Relaxed surfaces of Cr3Ge4Al2 (Fdd2)

Miller indices refer to the conventional cell with roughly a = 14.4 Å, b = 8.7 Å, c = 8.4 Å. A slab's termination, or an adsorbate's site, needn't be the most stable one. Unless it was free, the lattice is the bulk crystal's, which may come from another functional.

A (010) slab (12 Al, 18 Cr and 24 Ge atoms), relaxed in r2SCAN:
54
Lattice="8.2598 0 0 -4.0421 7.2032 0 0 0 25.3555" pbc="T T F"
Ge -1.217 7.038 6.932
Ge 6.783 2.45 7.017
Ge 2.828 4.945 7.039
Cr 0.13 0.065 7.133
Cr 4.055 2.327 7.127
Ge 1.38 2.501 7.06
Al 5.521 4.777 7.093
Al 5.541 0.049 7.165
Cr 0.099 4.752 7.222
Cr 2.087 1.141 9.227
Al -0.683 1.281 9.339
Al 3.473 3.646 9.318
Ge -0.618 6.025 9.338
Ge 4.859 5.973 9.318
Ge 4.888 1.264 9.381
Ge 0.773 3.541 9.408
Cr -2.015 3.604 9.357
Cr 2.113 6.012 9.441
Al 3.448 1.21 11.538
Ge 4.866 3.539 11.512
Cr -2.018 5.985 11.524
Cr 6.233 1.153 11.637
Ge 0.751 1.276 11.552
Al -0.617 3.616 11.605
Cr 2.137 3.63 11.587
Ge 0.708 5.967 11.629
Ge 3.531 6.002 11.583
Ge 2.729 2.366 13.727
Cr 4.211 4.754 13.719
Al 1.404 0.014 13.75
Cr 4.158 0.028 13.769
Cr 0.003 2.384 13.832
Ge 5.552 2.401 13.773
Al 1.427 4.812 13.817
Ge -1.27 4.878 13.804
Ge 2.845 7.141 13.844
Cr 4.135 2.411 15.914
Ge -1.248 7.143 15.948
Cr 0.006 0.002 15.998
Al 5.494 0.045 16.038
Ge 1.403 2.423 16.018
Ge 6.88 2.371 16.037
Al -2.704 4.883 16.017
Ge 2.867 4.866 15.975
Cr 0.066 4.742 16.129
Cr 2.119 1.151 18.134
Cr -1.892 3.666 18.222
Al 3.52 3.651 18.191
Cr 2.034 5.929 18.229
Al 7.542 1.175 18.262
Ge 4.849 1.343 18.316
Ge -0.641 6.103 18.296
Ge 4.762 6.052 18.338
Ge 0.804 3.437 18.423

A (313) slab (20 Al, 30 Cr and 40 Ge atoms, net moment 0.3 μB), relaxed in r2SCAN with the first 36 atoms held:
90
Lattice="8.2598 0 0 2.1089 13.6181 0 0 0 24.2517" pbc="T T F"
Ge 0.755 4.563 10.034
Cr 0.019 0.008 10.089
Al 5.519 0.033 10.111
Al 3.466 4.516 10.093
Cr 4.125 9.016 10.1
Ge 9.66 9.076 10.13
Cr 6.228 4.595 10.165
Ge 6.865 9.128 10.16
Ge 4.863 13.548 10.157
Al 1.39 6.309 11.832
Cr 4.149 6.341 11.826
Ge 4.885 10.896 11.771
Al 7.595 10.906 11.845
Ge 0.626 1.73 11.866
Ge 3.421 1.791 11.866
Cr 6.146 1.857 11.872
Ge 6.884 6.375 11.924
Cr 2.098 10.801 11.867
Cr 2.016 3.842 12.416
Ge 7.551 3.902 12.445
Al 5.519 8.477 12.426
Cr 8.278 8.452 12.405
Al 3.466 12.96 12.409
Ge 9.015 13.007 12.35
Ge 4.756 3.954 12.475
Ge 2.755 8.373 12.472
Cr 6.228 13.039 12.481
Al 7.541 1.135 14.147
Cr 2.04 1.167 14.142
Ge 2.776 5.721 14.087
Ge 4.776 1.2 14.24
Cr 8.249 5.627 14.183
Al 5.487 5.732 14.161
Ge 3.421 10.235 14.182
Ge 8.886 10.174 14.181
Cr 6.146 10.301 14.187
Ge 6.963 7.801 6.919
Ge 0.685 3.23 6.967
Ge 4.887 12.158 7.027
Al 1.277 7.532 7.122
Ge 7.489 12.062 7.143
Al 3.342 2.959 7.19
Cr 6.237 3.047 7.257
Cr 4.102 7.534 7.331
Cr 2.135 12.209 7.354
Ge 1.517 0.802 7.53
Ge 4.745 5.085 7.504
Al 7.642 5.384 7.589
Ge 2.738 9.684 7.605
Ge 6.811 0.615 7.746
Al 5.534 9.791 7.715
Cr 4.165 0.624 7.911
Cr 2.162 5.243 7.85
Cr 8.339 9.817 7.934
Ge 5.649 6.948 9.331
Al 7.666 2.449 9.414
Al 3.599 11.455 9.411
Ge 4.867 2.46 9.544
Cr 6.276 11.519 9.538
Cr 2.078 2.36 9.57
Ge 2.754 6.935 9.588
Cr 8.252 7.032 9.585
Ge 8.983 11.571 9.597
Cr 6.148 3.265 14.701
Al 1.373 7.757 14.742
Ge 7.635 12.324 14.704
Ge 0.62 3.234 14.821
Al 3.443 3.302 14.759
Ge 6.792 7.842 14.793
Cr 2.013 12.277 14.776
Ge 4.699 12.403 14.82
Cr 4.094 7.868 14.897
Cr 2.037 9.61 16.41
Cr 6.087 0.414 16.451
Ge 6.662 5.008 16.519
Cr 4.043 5.183 16.451
Ge 0.567 0.542 16.589
Al 3.36 0.568 16.574
Ge 1.427 5.119 16.642
Al 7.59 9.586 16.577
Ge 4.737 9.636 16.779
Cr 8.167 7.081 16.894
Cr 6.217 11.742 16.883
Cr 2.008 2.73 16.962
Al 7.441 2.648 17.057
Ge 4.763 2.718 17.136
Al 3.396 11.812 17.179
Ge 5.479 7.224 17.33
Ge 2.649 7.304 17.287
Ge 8.948 11.669 17.336

A (101) slab (12 Al, 18 Cr and 24 Ge atoms), relaxed in r2SCAN with the first 18 atoms held:
54
Lattice="8.2598 0 0 0 8.7555 0 0 0 23.9983" pbc="T T F"
Ge 6.906 0 10.742
Ge 2.776 6.567 10.742
Al 5.487 6.596 10.81
Al 1.357 8.726 10.81
Cr 4.12 0.066 10.859
Cr 8.249 6.501 10.859
Cr 2.04 2.189 11.999
Al 7.541 2.159 12.013
Al 3.411 4.407 12.013
Cr 6.17 4.378 11.999
Ge 4.776 2.247 12.085
Ge 0.646 4.319 12.085
Ge 5.442 0 13.241
Ge 1.312 6.567 13.241
Cr 4.037 6.632 13.229
Cr 8.167 8.69 13.229
Ge 2.647 0.058 13.257
Ge 6.777 6.508 13.257
Ge 4.803 2.27 6.798
Ge 0.672 4.296 6.798
Al 7.432 2.105 7.108
Al 3.302 4.461 7.108
Cr 1.978 2.083 7.338
Cr 6.109 4.483 7.338
Al 5.486 0.171 8.174
Al 1.357 6.395 8.174
Ge 6.823 6.786 8.178
Ge 2.693 8.536 8.179
Cr 0.094 0.065 8.435
Cr 4.224 6.501 8.436
Ge 3.629 2.097 9.336
Ge 7.759 4.47 9.336
Cr 6.232 2.286 9.63
Cr 2.102 4.281 9.63
Ge 0.662 2.173 9.693
Ge 4.792 4.393 9.693
Al 3.353 2.237 14.412
Al 7.483 4.33 14.412
Cr 6.093 2.123 14.531
Ge 0.534 2.165 14.462
Cr 1.963 4.443 14.531
Ge 4.664 4.402 14.463
Cr 4.02 0.02 15.539
Cr 8.15 6.547 15.539
Al 1.243 0.053 15.776
Al 5.373 6.513 15.776
Ge 2.581 6.633 15.897
Ge 6.711 8.689 15.896
Cr 1.946 2.429 16.683
Cr 6.076 4.138 16.683
Ge 4.596 2.027 16.911
Ge 0.466 4.54 16.912
Ge 7.609 2.097 17.029
Ge 3.479 4.469 17.029

A (311) slab (12 Al, 18 Cr and 24 Ge atoms, net moment 0.6 μB), relaxed in r2SCAN with the first 24 atoms held:
54
Lattice="6.0484 0 0 -2.5912 11.5296 0 0 0 25.5044" pbc="T T F"
Ge 1.993 3.053 10.875
Ge 2.427 10.669 10.894
Ge -0.826 6.798 10.989
Al 0.966 0.705 11.208
Al 4.092 4.518 11.237
Ge 1.257 8.357 11.237
Al -1.769 9.128 12.145
Ge 3.992 1.405 12.171
Al 1.068 5.25 12.167
Cr 0.347 10.632 12.432
Cr -0.037 2.913 12.536
Cr 3.143 6.802 12.461
Cr 2.987 3.609 13.422
Cr 0.202 7.561 13.414
Cr 3.287 11.38 13.395
Ge 1.909 1.28 13.745
Ge -1.031 5.257 13.676
Ge 2.283 9.064 13.74
Ge 2.138 5.92 14.629
Ge -0.887 9.834 14.61
Ge 4.934 2.049 14.724
Al 4.135 7.486 14.943
Ge 0.968 3.609 14.972
Al 1.212 11.299 14.972
Ge 1.704 0.221 6.957
Ge 2.243 8.208 6.971
Ge 3.947 1.471 7.24
Al -1.547 9.277 7.429
Al 1.785 5.736 7.505
Al 1.112 10.24 8
Ge 4.366 6.214 8.194
Al 1.222 2.336 8.296
Cr 3.281 3.865 8.739
Cr 5.904 0.031 8.764
Cr 0.276 7.71 8.822
Cr 0.181 4.683 9.541
Cr 3.276 8.413 9.613
Cr 3.067 0.72 9.684
Ge 5.129 2.319 9.77
Ge -0.689 9.987 9.906
Ge 2.307 6.081 10.044
Al 0.651 0.462 15.815
Al 3.95 4.36 16.049
Cr 0.069 5.846 16.148
Ge 1 8.211 16.202
Cr 2.804 1.955 16.353
Cr 3.126 9.64 16.37
Cr -0.127 2.709 17.131
Cr 2.88 6.6 17.067
Cr -0.077 10.41 17.11
Ge 4.528 0.368 17.638
Ge 1.897 4.236 17.61
Ge -1.123 8.005 17.595
Ge 0.864 0.392 18.342

A (310) slab (20 Al, 30 Cr and 40 Ge atoms, net moment 1.8 μB), relaxed in r2SCAN:
90
Lattice="8.3472 0 0 0 14.9428 0 0 0 22.7494" pbc="T T F"
Ge 4.684 9.733 6.832
Ge 5.749 7.243 6.906
Ge 7.601 14.654 6.95
Ge 2.827 2.273 7.031
Al 7.475 4.655 6.984
Ge 4.636 4.815 6.981
Al 7.491 9.851 6.958
Ge 2.917 12.311 6.985
Al 5.801 12.339 6.974
Ge 4.69 14.834 6.985
Al 5.655 2.395 7.06
Ge 2.69 7.369 7.092
Cr 1.993 4.804 7.172
Cr 1.966 9.84 7.176
Cr 0.211 12.254 7.245
Cr 1.975 14.72 7.241
Cr 0.058 2.156 7.324
Cr 0.001 7.238 7.268
Ge 6.953 8.467 9.144
Ge 3.478 10.907 9.148
Cr 6.265 0.844 9.191
Al 3.46 0.916 9.211
Ge 1.407 3.335 9.246
Cr 4.163 3.421 9.241
Ge 6.89 3.425 9.241
Cr 6.248 5.94 9.191
Al 3.466 5.98 9.182
Cr 4.247 8.45 9.162
Cr 6.204 10.901 9.24
Cr 4.269 13.328 9.242
Ge 7.054 13.355 9.215
Ge 0.755 5.894 9.285
Al 1.418 8.376 9.292
Ge 0.661 10.842 9.334
Ge 0.712 0.805 9.362
Al 1.462 13.289 9.354
Cr 2.137 2.119 11.332
Ge 4.875 2.071 11.323
Cr 0.001 4.571 11.339
Al 7.621 2.052 11.362
Ge 2.843 4.593 11.362
Al 5.569 4.567 11.359
Cr 2.06 7.024 11.375
Ge 4.733 7.024 11.375
Ge 7.592 7.024 11.375
Cr 0.001 9.476 11.411
Ge 2.843 9.455 11.388
Al 5.569 9.481 11.39
Cr 2.137 11.929 11.418
Ge 4.875 11.977 11.427
Al 7.621 11.996 11.388
Ge 2.721 14.495 11.375
Ge 5.613 14.495 11.375
Cr 8.301 14.495 11.375
Al 1.462 0.759 13.396
Ge 0.661 3.206 13.415
Ge 0.712 13.243 13.387
Cr 4.269 0.719 13.508
Ge 7.054 0.693 13.534
Cr 6.204 3.146 13.509
Al 1.418 5.671 13.458
Ge 0.755 8.154 13.464
Cr 4.163 10.626 13.508
Ge 6.89 10.623 13.509
Ge 1.407 10.712 13.504
Al 3.46 13.131 13.539
Ge 3.478 3.141 13.602
Cr 4.247 5.598 13.587
Ge 6.953 5.58 13.606
Al 3.466 8.068 13.567
Cr 6.248 8.108 13.558
Cr 6.265 13.204 13.558
Cr 0.058 11.892 15.425
Cr 0.211 1.794 15.504
Cr 0.001 6.809 15.481
Cr 1.975 14.271 15.508
Cr 1.966 4.207 15.573
Cr 1.993 9.244 15.577
Ge 2.69 6.679 15.657
Al 5.655 11.653 15.689
Ge 2.827 11.774 15.719
Ge 2.917 1.737 15.765
Al 5.801 1.708 15.776
Al 7.491 4.196 15.792
Ge 5.749 6.805 15.843
Ge 4.636 9.233 15.769
Al 7.475 9.393 15.765
Ge 4.69 14.156 15.765
Ge 7.601 14.336 15.8
Ge 4.684 4.314 15.917
